Relaxed point defects in Cs2Pt3S4 (Fmmm)

Each is one defect in a periodic cell, named by the atoms that it adds and removes. Nearby atoms may have rearranged, and its site needn't be the most stable one. Unless it was free, the lattice is the bulk crystal's, which may come from another functional.

One interstitial H atom (Cs12HPt18S24, charge -1), relaxed in r2SCAN+rVV10:
55
Lattice="0 10.9335 0 9.6207 0 6.7284 9.6207 0 -6.7284" pbc="T T T"
S 9.604 3.638 -5.249
S 9.564 7.293 -5.239
Cs 9.598 10.931 -4.64
Cs 3.251 5.603 -2.151
Cs 6.368 10.797 -2.155
Cs 12.821 -0.001 -2.091
Cs 9.598 5.464 -2.098
Cs 16.041 5.461 -2.092
S 3.204 1.837 -1.459
S 9.606 1.824 -1.487
S 16.04 1.872 -1.517
S 6.414 3.629 -1.46
S 12.821 3.585 -1.521
S 12.816 7.29 -1.538
S 9.563 9.1 -1.499
S 16.045 9.105 -1.537
S 6.417 7.295 -1.411
S 3.195 9.104 -1.409
Pt 16.049 0.008 -0.055
Pt 12.812 5.45 -0.059
Pt 11.211 8.184 -0.059
Pt 14.432 8.196 -0.057
Pt 17.653 8.21 -0.063
Pt 1.602 2.747 0.009
Pt 4.81 2.733 0.012
Pt 8.016 2.716 0.006
Pt 11.225 2.714 -0.016
Pt 14.43 2.729 -0.019
Pt 17.636 2.745 -0.013
Pt 4.807 8.199 0.049
Pt 8.025 8.184 0.049
Pt 9.619 10.923 -0.004
Pt 3.19 0.015 0.053
Pt 6.428 5.451 0.051
Pt 1.591 8.213 0.052
S 12.819 7.296 1.401
S 16.046 9.091 1.402
S 9.634 1.823 1.476
S 16.034 1.832 1.454
S 3.201 1.88 1.514
S 6.421 3.586 1.512
S 12.826 3.628 1.452
S 6.422 7.292 1.528
S 3.195 9.108 1.53
S 9.672 9.097 1.487
Cs 6.42 0.004 2.08
Cs 3.197 5.46 2.082
Cs 9.642 5.462 2.089
Cs 15.988 5.595 2.139
Cs 12.87 10.798 2.14
H 14.417 8.264 3.356
Cs 9.644 10.929 4.631
S 9.632 3.635 5.243
S 9.684 7.291 5.227
Pt 9.62 5.47 6.725

One interstitial H atom (Cs12HPt18S24, atomic moments summing to 0.8 μB), loosely relaxed in r2SCAN+rVV10:
55
Lattice="0 10.9335 0 9.6207 0 6.7284 9.6207 0 -6.7284" pbc="T T T"
S 9.642 3.58 -5.236
S 9.711 7.139 -5.172
Cs 9.618 0.04 -4.544
Cs 6.421 0.021 -2.086
Cs 12.85 0.009 -2.075
Cs 3.219 5.45 -2.121
Cs 9.638 5.463 -2.057
Cs 16.062 5.49 -2.097
S 3.233 1.843 -1.487
S 9.63 1.851 -1.471
S 16.037 1.866 -1.484
S 12.836 3.648 -1.479
S 6.424 3.658 -1.478
S 6.383 7.339 -1.474
S 12.873 7.326 -1.478
S 3.16 9.116 -1.492
S 9.631 9.091 -1.474
S 16.001 9.173 -1.528
Pt 3.211 0.01 -0.005
Pt 9.635 0.006 0
Pt 16.052 0.027 0.006
Pt 1.619 2.707 -0.002
Pt 11.236 2.749 -0.001
Pt 17.649 2.725 0.001
Pt 4.824 2.755 -0.002
Pt 8.026 2.755 -0.001
Pt 14.442 2.76 0.001
Pt 0.019 5.406 -0.002
Pt 6.408 5.497 0
Pt 12.85 5.488 -0.001
Pt 1.529 8.239 -0.007
Pt 4.748 8.2 -0.003
Pt 8.005 8.222 0
Pt 11.255 8.211 -0.002
Pt 14.507 8.191 0.001
Pt 17.754 8.361 0.01
H 19.201 9.116 -0.012
S 3.234 1.841 1.48
S 9.631 1.852 1.47
S 16.037 1.869 1.488
S 12.836 3.649 1.479
S 6.424 3.657 1.477
S 6.382 7.34 1.472
S 12.872 7.326 1.475
S 3.157 9.117 1.484
S 9.633 9.09 1.473
S 15.985 9.175 1.545
Cs 6.421 0.019 2.084
Cs 12.849 0.011 2.074
Cs 3.22 5.45 2.117
Cs 9.64 5.462 2.053
Cs 16.06 5.489 2.097
Cs 9.615 0.041 4.54
S 9.639 3.579 5.235
S 9.72 7.132 5.159
